Relaxed structures from a DFT study of a Si dangling bond (backed by three C) near the interface of nitrided SiO2 on the polar faces of 4H-SiC

They can include metastable forms and reference structures, such as a clean host or a free molecule. Learned potentials proposed many of the starting structures, and made any amorphous part.

A periodic cell (C83H2N13O62Si122, charge -1), relaxed in HSE06:
282
Lattice="11.0972 0 0 -0.4268 11.089 0 -0.4669 -0.38 26.8402" pbc="T T T"
C 7.99 0.7 0.559
C 2.033 2.061 0.729
C 3.288 7.291 0.705
C 0.204 7.943 0.693
C 10.131 2.938 0.819
C 6.336 6.517 0.765
N 5.008 1.376 0.947
C 1.215 5.058 0.882
N 8.374 8.785 0.909
N 5.406 9.565 0.89
N 10.546 10.968 0.917
N 7.096 3.607 0.992
N 4.195 4.283 0.994
N 9.248 5.822 1.028
N 2.451 10.248 0.961
Si 9.731 1.132 1.329
Si 5.027 7.854 1.308
Si 10.046 9.286 1.317
Si 7.104 10.006 1.278
Si 1.579 0.323 1.379
Si 6.683 1.901 1.372
Si 3.762 2.588 1.387
Si 0.767 3.331 1.445
Si 2.947 5.516 1.445
Si 8.046 7.075 1.424
Si 1.992 8.549 1.351
Si 4.14 10.757 1.388
Si 8.776 4.135 1.455
Si 5.843 4.777 1.457
Si -0.161 6.248 1.486
C 9.684 1.132 3.227
C 4.993 7.772 3.215
C 1.992 8.496 3.242
C 10.126 9.237 3.223
C 7.129 10.029 3.2
C 1.579 0.378 3.263
C 6.712 1.854 3.257
C 3.714 2.59 3.274
C 0.747 3.332 3.306
C 8.832 4.086 3.315
C 5.857 4.828 3.316
C 2.883 5.564 3.307
C -0.12 6.287 3.332
C 7.978 7.056 3.292
C 4.142 10.732 3.267
Si 6.277 0.139 3.896
Si 3.288 0.868 3.909
Si 0.301 1.603 3.9
Si 8.408 2.351 3.905
Si 5.428 3.088 3.914
Si 2.455 3.828 3.928
Si 10.548 4.559 3.937
Si 7.557 5.328 3.938
Si 4.584 6.062 3.922
Si 1.591 6.786 3.923
Si 9.689 7.537 3.92
Si 6.699 8.297 3.877
Si 3.709 9.004 3.881
Si 0.722 9.737 3.888
Si 8.838 10.485 3.861
C 6.276 0.136 5.789
C 3.291 0.872 5.795
C 0.301 1.605 5.784
C 8.412 2.348 5.79
C 5.433 3.092 5.795
C 2.448 3.833 5.803
C 10.549 4.567 5.809
C 7.557 5.324 5.811
C 4.581 6.062 5.801
C 1.588 6.79 5.805
C 9.687 7.536 5.799
C 6.694 8.281 5.777
C 3.711 9.002 5.781
C 0.726 9.734 5.779
C 8.836 10.477 5.76
Si 1.581 0.368 6.407
Si 9.69 1.107 6.402
Si 6.707 1.858 6.426
Si 3.729 2.599 6.421
Si 0.736 3.333 6.417
Si 8.833 4.082 6.415
Si 5.852 4.823 6.433
Si 2.877 5.562 6.424
Si -0.128 6.303 6.418
Si 7.978 7.049 6.43
Si 4.995 7.783 6.43
Si 2.007 8.512 6.432
Si 10.117 9.256 6.421
Si 7.128 9.997 6.418
Si 4.142 10.727 6.424
C 1.584 0.363 8.28
C 9.69 1.102 8.272
C 6.706 1.862 8.307
C 3.734 2.603 8.292
C 0.737 3.335 8.29
C 8.826 4.087 8.278
C 5.848 4.822 8.312
C 2.879 5.561 8.294
C -0.133 6.309 8.286
C 7.981 7.045 8.313
C 4.992 7.777 8.312
C 2.005 8.511 8.32
C 10.118 9.259 8.307
C 7.126 9.993 8.302
C 4.14 10.725 8.313
Si -0.117 -0.107 8.941
Si 7.986 0.628 8.941
Si 4.998 1.364 8.945
Si 2.036 2.077 8.89
Si 10.091 2.836 8.868
Si 7.131 3.592 8.942
Si 1.164 5.096 8.892
Si 9.268 5.804 8.938
Si 4.145 4.327 8.955
Si 6.272 6.548 8.957
Si 3.287 7.279 8.964
Si 0.291 8.021 8.957
Si 8.41 8.771 8.951
Si 5.422 9.493 8.959
Si 2.431 10.234 8.961
C 2.047 2.066 10.744
C 10.085 2.833 10.709
C 1.166 5.107 10.745
C -0.109 -0.098 10.838
C 7.987 0.632 10.823
C 4.992 1.365 10.832
C 7.137 3.598 10.828
C 9.272 5.8 10.824
C 6.275 6.546 10.84
C 8.413 8.78 10.832
C 5.414 9.482 10.848
C 4.148 4.329 10.856
C 3.279 7.27 10.854
C 0.278 8.017 10.857
C 2.423 10.228 10.864
Si 0.732 3.334 11.139
Si 9.704 1.141 11.436
Si 6.703 1.871 11.442
Si 8.867 4.067 11.435
Si 1.589 0.393 11.505
Si 3.706 2.601 11.463
Si 5.868 4.829 11.485
Si 2.846 5.545 11.491
Si -0.125 6.274 11.487
Si 7.985 7.055 11.462
Si 4.994 7.753 11.524
Si 1.986 8.491 11.488
Si 10.112 9.279 11.479
Si 7.116 9.99 11.485
Si 4.144 10.722 11.467
C 0.735 3.326 12.86
C 9.729 1.171 13.329
C 6.68 1.888 13.306
C 8.903 4.048 13.345
C 8.006 7.056 13.294
C 7.111 10.016 13.337
C 3.688 2.613 13.367
C 5.907 4.838 13.394
C 2.822 5.499 13.423
C -0.125 6.249 13.434
C 4.952 7.716 13.402
C 1.962 8.486 13.369
C 10.108 9.313 13.381
C 4.138 10.71 13.35
C 1.592 0.417 13.486
Si 6.268 0.149 13.937
Si 0.355 1.839 13.882
Si 8.407 2.359 13.914
Si 2.209 3.737 13.875
Si -0.376 4.382 13.882
Si 7.674 5.35 13.916
Si 9.663 7.577 13.94
Si 3.694 8.969 13.922
Si 8.784 10.55 13.937
Si 3.339 0.885 13.998
Si 5.424 3.135 13.982
Si 4.553 5.982 14.047
Si 1.566 6.733 14.072
Si 0.711 9.742 14.059
Si 6.692 8.253 14.236
C 0.732 3.3 15.17
O 7.988 5.418 15.533
O 3.474 8.956 15.545
O 3.642 0.976 15.623
O 8.39 2.194 15.554
O 8.573 10.754 15.579
N 6.304 0.423 15.682
N 5.372 3.109 15.746
O 4.524 5.667 15.688
N 9.537 7.764 15.66
N 0.732 9.439 15.81
N 1.629 6.805 15.856
Si 7.926 0.755 16.173
Si 5.063 1.47 16.276
H 0.713 3.274 16.258
Si 2.125 8.449 16.273
Si 8.992 6.321 16.412
Si 5.009 4.502 16.717
O 10.365 5.448 16.708
Si -0.617 8.775 16.685
Si 0.609 6.271 17.168
O 6.12 5.181 17.7
O 8.241 6.762 17.747
O 0.036 7.695 17.725
O 7.921 0.876 17.758
O 3.93 3.936 17.839
O 2.576 8.452 17.807
O 9.782 9.694 17.826
O 4.904 1.519 17.897
Si 6.884 6.352 18.497
O 1.159 5.67 18.603
Si 4.002 2.588 18.739
O 5.972 7.675 18.697
O 0.284 0.662 18.826
O 2.517 1.993 18.959
Si 7.627 0.383 19.25
Si 10.015 10.478 19.206
Si 2.467 8.864 19.341
O 6.035 10.342 19.313
O 2.074 10.431 19.395
Si 1.723 0.75 19.564
Si 5.538 8.841 19.723
O 9.005 -0.242 19.774
O 7.441 5.809 19.915
Si 0.682 6.39 20.011
O 3.948 8.78 19.968
O 7.413 1.723 20.129
O 10.144 6.216 20.123
O 1.434 7.848 20.085
O 4.616 2.782 20.218
O -0.379 9.834 20.562
Si 8.802 5.514 20.731
O 8.924 3.885 20.845
O 6.206 8.469 21.142
O 1.412 0.889 21.164
Si 7.916 2.703 21.321
O 1.188 5.679 21.388
Si 5.128 2.608 21.732
Si 0.207 10.701 21.822
O 6.546 3.38 21.882
O 5.444 1.075 22.172
O 8.562 6.109 22.209
O 7.619 10.415 22.161
O 8.639 1.837 22.49
Si 6.614 9.208 22.496
O 10.528 0.07 22.774
O 3.998 3.118 22.754
O 1.261 9.941 22.796
Si 8.971 0.336 22.998
Si 1.292 5.782 22.989
O 5.34 9.82 23.27
O 7.343 8.149 23.427
Si 5.294 0.241 23.548
O 1.844 4.37 23.515
Si 7.733 6.598 23.481
O 2.334 6.92 23.459
O 6.4 5.703 23.684
O -0.091 6.107 23.751
O 3.735 0.218 23.884
Si 3.189 3.666 24.027
Si 2.036 10.37 24.156
O 8.62 0.022 24.565
O 4.58 7.321 24.679
O 6.146 0.873 24.793
O 4.194 4.689 24.773
Si 5.29 5.87 24.834
O 8.644 6.534 24.795
Si 2.986 7.529 24.795
O 2.554 9.06 24.921
O 1.517 0.148 25.129
O 2.645 2.55 25.066
Si 10.126 6.048 25.106
O -0.045 2.174 25.232
O 8.281 2.364 25.367
Si 7.608 0.866 25.524
O 9.975 4.472 25.486
Si 1.432 1.665 25.693
Si 9.739 2.913 25.845
O 2.545 6.724 26.14
O -0.301 7.14 26.139
O 6.099 5.88 26.223
H 0.786 4.679 26.634

A periodic cell (C166H5N26O124Si244, charge +1), relaxed in HSE06:
565
Lattice="10.6704 11.089 0 -11.524 11.089 0 -0.4669 -0.38 26.8402" pbc="T T T"
C -3.533 11.788 0.562
C 7.564 11.788 0.561
C 3.29 7.291 0.706
C 0.206 7.943 0.695
C -9.491 13.149 0.731
C 1.606 13.148 0.732
C 2.863 18.379 0.706
C -0.22 19.032 0.695
C -0.966 2.938 0.821
C -4.759 6.516 0.766
C -1.392 14.027 0.821
C -5.186 17.605 0.767
C 1.216 5.058 0.886
N -2.722 8.785 0.913
N 8.375 8.785 0.913
N -5.689 9.565 0.896
N 5.408 9.565 0.896
N -0.551 10.968 0.923
N 10.546 10.968 0.922
C 0.79 16.147 0.886
N -1.848 5.822 1.033
N -8.644 10.248 0.966
N 2.453 10.248 0.967
N -6.515 12.465 0.951
N 4.582 12.465 0.951
N -4.426 14.696 0.997
N 6.671 14.696 0.997
N -7.328 15.372 0.999
N 3.77 15.372 0.999
N -2.275 16.911 1.033
Si -6.069 7.853 1.304
Si 5.028 7.853 1.303
Si 1.993 8.549 1.348
Si -1.049 9.286 1.315
Si -3.992 10.006 1.276
Si 7.105 10.006 1.275
Si -1.792 12.221 1.328
Si 9.305 12.222 1.327
Si 1.567 19.638 1.347
Si -1.476 20.375 1.313
Si 0.768 3.331 1.443
Si 2.947 5.516 1.443
Si -3.05 7.075 1.422
Si -6.956 10.757 1.385
Si 4.141 10.757 1.385
Si -9.944 11.412 1.377
Si 1.152 11.412 1.378
Si -4.84 12.99 1.37
Si 6.257 12.99 1.37
Si -7.762 13.677 1.383
Si 3.335 13.677 1.384
Si 0.341 14.42 1.443
Si 2.521 16.605 1.443
Si -3.476 18.164 1.421
Si -2.32 4.135 1.453
Si -0.16 6.248 1.485
Si -2.747 15.223 1.452
Si -5.68 15.866 1.455
Si 5.418 15.866 1.455
Si -0.586 17.337 1.484
C -6.103 7.773 3.216
C 4.994 7.773 3.216
C 1.992 8.496 3.244
C -0.97 9.237 3.226
C -3.967 10.029 3.203
C 7.13 10.029 3.202
C -1.839 12.221 3.231
C 9.258 12.222 3.23
C 1.566 19.585 3.244
C -1.397 20.327 3.225
C 0.748 3.333 3.309
C -2.265 4.087 3.318
C 2.883 5.564 3.311
C -0.119 6.287 3.336
C -3.119 7.056 3.296
C -6.954 10.732 3.269
C 4.143 10.733 3.27
C -9.944 11.467 3.266
C 1.153 11.467 3.267
C -4.812 12.944 3.26
C 6.285 12.944 3.26
C -7.81 13.68 3.277
C 3.288 13.68 3.277
C 0.321 14.421 3.309
C -2.691 15.176 3.318
C -5.667 15.917 3.32
C 5.431 15.917 3.32
C 2.457 16.653 3.311
C -0.546 17.376 3.335
C -3.545 18.145 3.295
Si 0.301 1.604 3.895
Si 2.455 3.829 3.924
Si -0.549 4.56 3.934
Si -3.54 5.329 3.934
Si 4.584 6.063 3.916
Si 1.591 6.786 3.919
Si -1.408 7.538 3.917
Si -4.398 8.298 3.872
Si 6.699 8.298 3.87
Si -7.387 9.005 3.876
Si 3.709 9.005 3.874
Si 0.722 9.738 3.884
Si -2.258 10.486 3.857
Si 8.839 10.486 3.855
Si -5.246 11.228 3.891
Si 5.85 11.229 3.89
Si -8.236 11.958 3.904
Si 2.86 11.959 3.904
Si -0.126 12.693 3.896
Si -3.116 13.44 3.901
Si 7.982 13.441 3.901
Si -6.096 14.177 3.909
Si 5.001 14.178 3.91
Si 2.028 14.918 3.924
Si -0.975 15.649 3.933
Si -3.966 16.417 3.932
Si 4.157 17.152 3.917
Si 1.165 17.875 3.919
Si -1.834 18.627 3.914
Si 0.297 20.827 3.882
C 0.301 1.607 5.787
C 2.449 3.834 5.807
C -0.548 4.569 5.813
C -3.54 5.325 5.814
C 4.581 6.063 5.803
C 1.588 6.791 5.809
C -1.409 7.537 5.803
C -4.402 8.283 5.78
C 6.695 8.283 5.78
C -7.386 9.003 5.782
C 3.71 9.004 5.783
C 0.727 9.736 5.782
C -2.261 10.479 5.763
C 8.837 10.48 5.762
C -5.248 11.226 5.792
C 5.849 11.227 5.791
C -8.233 11.962 5.797
C 2.863 11.963 5.797
C -0.126 12.696 5.788
C -3.111 13.439 5.793
C 7.986 13.44 5.794
C -6.091 14.181 5.798
C 5.006 14.183 5.798
C 2.021 14.923 5.807
C -0.974 15.657 5.812
C -3.966 16.413 5.813
C 4.154 17.152 5.804
C 1.162 17.88 5.808
C -1.836 18.626 5.801
C 0.301 20.825 5.78
Si 0.737 3.335 6.411
Si -2.264 4.085 6.409
Si 2.876 5.563 6.417
Si -0.128 6.304 6.413
Si -3.118 7.05 6.422
Si -6.102 7.784 6.421
Si 4.994 7.784 6.416
Si 2.007 8.513 6.424
Si -0.98 9.258 6.414
Si -3.968 9.998 6.41
Si 7.13 10 6.403
Si -6.955 10.728 6.415
Si 4.14 10.73 6.412
Si -9.941 11.459 6.4
Si 1.155 11.459 6.401
Si -1.834 12.197 6.396
Si 9.264 12.199 6.394
Si -4.816 12.947 6.419
Si 6.281 12.95 6.418
Si -7.795 13.688 6.413
Si 3.302 13.69 6.414
Si 0.31 14.423 6.411
Si -2.69 15.171 6.407
Si -5.672 15.911 6.421
Si 5.426 15.913 6.425
Si 2.451 16.652 6.418
Si -0.553 17.392 6.41
Si -3.544 18.138 6.415
Si 1.582 19.602 6.424
Si -1.404 20.347 6.41
C -1.406 1.105 8.276
C 0.738 3.337 8.295
C -2.269 4.09 8.283
C -5.249 4.822 8.314
C 2.879 5.563 8.299
C -0.132 6.31 8.291
C -3.115 7.046 8.316
C -6.104 7.778 8.314
C 4.993 7.778 8.313
C -9.09 8.512 8.324
C 2.006 8.512 8.326
C -0.977 9.261 8.309
C -3.97 9.995 8.305
C 7.128 9.996 8.303
C -6.957 10.727 8.313
C 4.139 10.729 8.313
C -9.938 11.454 8.281
C 1.158 11.454 8.282
C -1.834 12.192 8.276
C -4.817 12.951 8.31
C 6.28 12.953 8.31
C -7.789 13.692 8.293
C 3.307 13.693 8.294
C 0.31 14.426 8.295
C -2.696 15.177 8.281
C -5.676 15.909 8.312
C 2.452 16.652 8.298
C -0.558 17.398 8.289
C -3.541 18.134 8.314
C -1.402 20.35 8.306
Si -1.003 2.84 8.863
Si -3.965 3.596 8.935
Si 1.164 5.097 8.888
Si -1.829 5.806 8.932
Si -4.824 6.548 8.944
Si 3.286 7.279 8.949
Si -2.684 8.773 8.939
Si -5.676 9.495 8.946
Si 5.419 9.499 8.931
Si -11.637 10.986 8.93
Si -0.543 10.984 8.934
Si -3.536 11.717 8.933
Si 7.562 11.723 8.924
Si -6.526 12.454 8.937
Si 4.57 12.458 8.936
Si -9.487 13.167 8.884
Si 1.609 13.168 8.886
Si -1.43 13.925 8.863
Si -4.392 14.679 8.932
Si -7.38 15.414 8.945
Si 3.719 15.417 8.948
Si 0.74 16.185 8.888
Si -2.251 16.89 8.921
Si -5.252 17.632 8.929
Si -0.131 19.111 8.947
Si -3.107 19.863 8.923
Si -7.807 7.279 8.956
Si 0.291 8.022 8.951
Si -8.665 10.235 8.952
Si 2.428 10.237 8.951
C -1.011 2.837 10.713
C -9.477 13.157 10.746
C 1.619 13.157 10.747
C -1.439 13.924 10.713
C 0.739 16.199 10.75
C -3.958 3.599 10.83
C 1.168 5.111 10.751
C -1.823 5.802 10.834
C -4.821 6.546 10.84
C -2.681 8.781 10.833
C -5.683 9.484 10.846
C 5.415 9.489 10.841
C -11.631 10.994 10.837
C -0.535 10.993 10.839
C -3.535 11.723 10.83
C 7.565 11.731 10.83
C -6.531 12.455 10.832
C 4.566 12.457 10.833
C -4.385 14.687 10.828
C -2.246 16.885 10.831
C -5.248 17.632 10.834
C -3.107 19.869 10.825
C -7.817 7.271 10.862
C 3.277 7.27 10.868
C 0.28 8.018 10.861
C -8.673 10.229 10.864
C 2.423 10.23 10.865
C -7.377 15.418 10.855
C 3.721 15.419 10.857
C -0.147 19.107 10.857
Si 0.734 3.336 11.139
Si 0.305 14.425 11.14
Si -1.38 1.15 11.431
Si -2.23 4.067 11.435
Si -3.106 7.05 11.434
Si 4.98 7.753 11.442
Si 7.125 10.012 11.403
Si -1.815 12.232 11.433
Si -4.824 12.959 11.436
Si 6.27 12.97 11.437
Si -2.658 15.146 11.434
Si -3.523 18.128 11.384
Si -5.232 4.825 11.478
Si 2.843 5.535 11.491
Si -0.121 6.278 11.488
Si -6.11 7.752 11.492
Si -9.109 8.496 11.482
Si 1.978 8.501 11.486
Si -0.98 9.283 11.474
Si -3.978 10 11.452
Si -6.956 10.725 11.459
Si 4.133 10.735 11.455
Si -9.93 11.485 11.498
Si 1.16 11.488 11.5
Si -7.819 13.687 11.458
Si 3.276 13.694 11.459
Si -5.661 15.902 11.471
Si 2.419 16.632 11.488
Si -0.541 17.367 11.486
Si -1.397 20.374 11.466
C 0.735 3.332 12.863
C 0.304 14.422 12.864
C -1.37 1.174 13.33
C -3.097 7.061 13.297
C -3.988 10.011 13.337
C 7.109 10.016 13.345
C -6.961 10.712 13.349
C 4.133 10.717 13.347
C -1.797 12.263 13.331
C -4.841 12.974 13.305
C 6.257 12.973 13.306
C -3.519 18.143 13.291
C -2.193 4.051 13.353
C -5.191 4.833 13.392
C 2.827 5.505 13.429
C -0.126 6.254 13.441
C -6.13 7.722 13.415
C 4.974 7.725 13.448
C -9.132 8.485 13.367
C 1.97 8.486 13.37
C -0.985 9.315 13.383
C -7.837 13.703 13.367
C 3.26 13.706 13.367
C -2.623 15.141 13.354
C -5.621 15.918 13.387
C 2.394 16.593 13.426
C -0.562 17.346 13.442
C -1.412 20.406 13.376
C -9.933 11.508 13.487
C 1.162 11.509 13.488
Si 6.7 8.267 13.619
Si 0.363 1.844 13.888
Si -2.69 2.363 13.922
Si 2.21 3.734 13.882
Si -0.373 4.385 13.893
Si -3.431 5.336 13.921
Si -7.415 8.983 13.926
Si 3.667 9.005 13.934
Si -2.297 10.557 13.942
Si 8.825 10.563 13.943
Si -5.27 11.25 13.942
Si 5.808 11.268 13.948
Si -0.072 12.933 13.887
Si -3.119 13.443 13.922
Si 1.781 14.829 13.88
Si -0.801 15.472 13.896
Si -3.87 16.401 13.92
Si -1.42 7.586 13.955
Si -4.398 8.265 13.966
Si -8.188 11.978 14.001
Si 2.899 11.989 14.001
Si -6.105 14.208 13.988
Si 4.991 14.222 13.991
Si -1.831 18.685 13.96
Si 4.549 5.935 14.065
Si -6.547 5.962 14.055
Si 1.564 6.734 14.087
Si -10.374 9.747 14.062
Si 0.714 9.747 14.067
Si 1.139 17.824 14.081
C 0.735 3.3 15.178
C 0.305 14.391 15.178
H -4.383 8.261 15.446
O -3.133 5.458 15.53
O -7.623 8.945 15.547
O -3.584 16.577 15.522
O -2.709 2.191 15.559
O 3.487 8.936 15.551
O -2.55 10.746 15.574
O 8.528 10.736 15.565
O -7.885 12.063 15.622
O 3.212 12.06 15.621
O -3.139 13.283 15.559
O 4.558 5.674 15.7
N -1.59 7.783 15.666
N -5.226 11.506 15.682
N 5.866 11.502 15.683
N -6.151 14.195 15.748
N 4.946 14.195 15.75
O 4.117 16.759 15.692
N -2.058 18.893 15.662
N 0.739 9.428 15.808
N 0.297 20.516 15.802
N 1.636 6.797 15.861
N 1.195 17.89 15.857
Si -3.605 11.848 16.189
Si 7.486 11.852 16.189
H 0.72 3.27 16.265
Si -8.976 8.442 16.283
Si 2.126 8.438 16.292
Si -6.47 12.555 16.289
Si 4.621 12.563 16.291
H 0.29 14.362 16.266
Si -2.104 6.326 16.428
Si -2.543 17.425 16.429
O -0.732 5.451 16.69
Si -0.617 8.781 16.694
Si -6.507 15.578 16.741
Si 4.587 15.588 16.737
O -1.174 16.549 16.674
Si -1.056 19.879 16.693
Si 0.612 6.26 17.18
Si 0.175 17.354 17.173
O -4.97 5.183 17.704
O -2.868 6.77 17.748
O 0.036 7.69 17.714
O -5.394 16.264 17.708
O -3.315 17.871 17.743
O -0.42 18.776 17.707
O -8.536 8.441 17.811
O 2.588 8.439 17.814
O -1.307 9.705 17.823
O -3.616 11.962 17.765
O 7.479 11.953 17.764
O -7.595 15.018 17.842
O 3.502 15.02 17.84
O -1.748 20.801 17.82
O -6.622 12.608 17.902
O 4.471 12.606 17.903
Si -4.214 6.351 18.524
Si -4.65 17.435 18.533
O 1.155 5.661 18.606
O 0.714 16.753 18.599
O -5.127 7.677 18.693
O 5.954 7.668 18.7
O 0.282 0.664 18.826
O -0.156 11.759 18.835
Si -7.526 13.672 18.758
Si 3.567 13.675 18.757
O -9.009 13.077 18.957
O 2.083 13.078 18.953
Si -1.084 10.48 19.219
Si 10.015 10.485 19.218
O -5.079 10.34 19.306
O 6.029 10.331 19.306
Si -3.907 11.465 19.266
Si 7.19 11.467 19.269
Si -8.639 8.859 19.352
Si 2.459 8.862 19.353
O -9.028 10.426 19.382
O 2.059 10.426 19.369
Si -9.803 11.835 19.572
Si 1.288 11.837 19.57
Si -5.565 8.839 19.734
Si 5.528 8.837 19.742
O -2.533 10.82 19.767
O 8.572 10.841 19.772
O -3.652 5.808 19.928
O -4.078 16.893 19.93
Si 0.68 6.377 20.028
O -7.156 8.767 19.967
O 3.939 8.782 19.98
Si 0.249 17.466 20.027
O -0.954 6.204 20.12
O 1.423 7.84 20.078
O -4.108 12.808 20.135
O 6.979 12.811 20.13
O -1.385 17.294 20.12
O 0.992 18.928 20.076
O -6.905 13.87 20.224
O 4.186 13.87 20.225
O -0.378 9.833 20.565
O -0.804 20.922 20.561
Si -2.29 5.504 20.749
O -2.176 3.876 20.844
Si -2.717 16.592 20.755
O -2.599 14.966 20.852
O -4.888 8.468 21.142
O 6.209 8.461 21.147
O -10.109 11.97 21.168
O 0.994 11.967 21.168
Si -3.186 2.7 21.33
Si -3.609 13.786 21.335
O 1.191 5.672 21.397
O 0.761 16.76 21.395
Si -6.396 13.696 21.746
Si 4.698 13.697 21.745
Si -10.889 10.695 21.832
Si 0.21 10.695 21.833
O -4.979 14.469 21.885
O 6.115 14.47 21.883
O -2.527 6.099 22.222
O -3.477 10.412 22.161
O 7.617 10.409 22.157
O -6.079 12.163 22.176
O 5.017 12.163 22.174
O -2.955 17.196 22.223
O -2.464 1.83 22.492
Si -4.48 9.204 22.502
Si 6.615 9.203 22.506
O -2.887 12.921 22.499
O -0.572 0.067 22.773
O -9.837 9.933 22.799
O 1.261 9.931 22.801
O -0.995 11.159 22.776
O -7.531 14.208 22.757
O 3.565 14.206 22.758
Si 1.294 5.778 23.002
Si -2.553 11.418 23.006
Si 8.54 11.418 23.002
Si 0.866 16.866 23
O -5.758 9.815 23.269
O 5.337 9.816 23.269
O -3.749 8.143 23.425
O 7.346 8.146 23.434
O 1.842 4.366 23.527
Si -3.362 6.593 23.491
O 2.34 6.916 23.462
O 1.414 15.454 23.525
Si -3.79 17.684 23.495
O 1.912 18.004 23.46
Si -6.231 11.325 23.552
Si 4.864 11.327 23.551
O -4.695 5.698 23.688
O -5.122 16.788 23.689
O -0.09 6.109 23.755
O -0.518 17.196 23.753
O -7.791 11.3 23.883
O 3.305 11.303 23.884
Si 3.189 3.662 24.036
Si 2.761 14.752 24.036
Si -9.061 10.363 24.162
Si 2.037 10.363 24.163
O -2.905 11.102 24.571
O 8.189 11.103 24.566
O -6.514 7.317 24.687
O 4.584 7.317 24.689
O 4.196 4.684 24.781
Si -5.805 5.865 24.838
Si 5.292 5.865 24.839
O -2.453 6.533 24.806
Si -8.109 7.524 24.798
Si 2.989 7.525 24.799
O -5.379 11.955 24.797
O 5.717 11.957 24.797
O 3.769 15.773 24.78
O -2.879 17.622 24.808
O -8.543 9.054 24.928
O 2.557 9.056 24.93
Si -0.97 6.047 25.11
O -10.008 11.231 25.134
O 1.09 11.231 25.135
O -8.876 13.633 25.073
O 2.22 13.634 25.074
Si -1.396 17.135 25.11
O -0.046 2.169 25.233
O -0.473 13.257 25.234
O -2.816 2.36 25.369
O -3.244 13.449 25.37
O -1.119 4.471 25.492
Si -3.917 11.951 25.525
Si 7.179 11.952 25.523
O -1.546 15.559 25.492
Si 1.432 1.66 25.692
Si 1.005 12.749 25.693
Si -1.358 2.911 25.843
Si -1.785 13.999 25.844
O 2.544 6.718 26.143
O -0.297 7.137 26.144
O 2.118 17.806 26.142
O -0.723 18.226 26.143
O -4.994 5.874 26.227
O -5.419 16.963 26.227
H 0.788 4.684 26.637
H 0.362 15.772 26.637
